Relaxed crystal structures

Li2Ba (I41/amd), relaxed in r2SCAN:
{"group": "I4_1/amd", "origin": 2, "cell": {"a": 5.094, "c": 18.258}, "sites": [["Ba", "4a", 0, 0.75, 0.125], ["Li", "8e", 0, 0.25, 0.2916]]}

CsNa2 (I41/amd), relaxed in r2SCAN:
{"group": "I4_1/amd", "origin": 2, "cell": {"a": 5.962, "c": 22.454}, "sites": [["Cs", "4a", 0, 0.75, 0.125], ["Na", "8e", 0, 0.25, 0.2934]]}

BaAl2 (I41/amd), relaxed in PBE:
{"group": "I4_1/amd", "origin": 2, "cell": {"a": 4.738, "c": 16.381}, "sites": [["Ba", "4a", 0, 0.75, 0.125], ["Al", "8e", 0, 0.25, 0.2911]]}

CaGa2 (I41/amd), relaxed in r2SCAN:
{"group": "I4_1/amd", "origin": 2, "cell": {"a": 4.253, "c": 14.909}, "sites": [["Ca", "4a", 0, 0.75, 0.125], ["Ga", "8e", 0, 0.25, 0.2915]]}

CaZn2 (I41/amd), relaxed in PBE:
{"group": "I4_1/amd", "origin": 2, "cell": {"a": 4.169, "c": 15.753}, "sites": [["Ca", "4a", 0, 0.75, 0.125], ["Zn", "8e", 0, 0.25, 0.294]]}

CaZn2 (I41/amd), relaxed in r2SCAN:
{"group": "I4_1/amd", "origin": 2, "cell": {"a": 4.135, "c": 15.538}, "sites": [["Ca", "4a", 0, 0.75, 0.125], ["Zn", "8e", 0, 0.25, 0.2937]]}

SrAl2 (I41/amd), relaxed in PBE:
{"group": "I4_1/amd", "origin": 2, "cell": {"a": 4.551, "c": 15.954}, "sites": [["Sr", "4a", 0, 0.75, 0.125], ["Al", "8e", 0, 0.25, 0.2916]]}

BaMg2 (I41/amd), relaxed in PBE:
{"group": "I4_1/amd", "origin": 2, "cell": {"a": 4.924, "c": 19.21}, "sites": [["Ba", "4a", 0, 0.75, 0.125], ["Mg", "8e", 0, 0.25, 0.2941]]}

SrAl2 (I41/amd), relaxed in r2SCAN:
{"group": "I4_1/amd", "origin": 2, "cell": {"a": 4.56, "c": 15.877}, "sites": [["Sr", "4a", 0, 0.75, 0.125], ["Al", "8e", 0, 0.25, 0.2913]]}
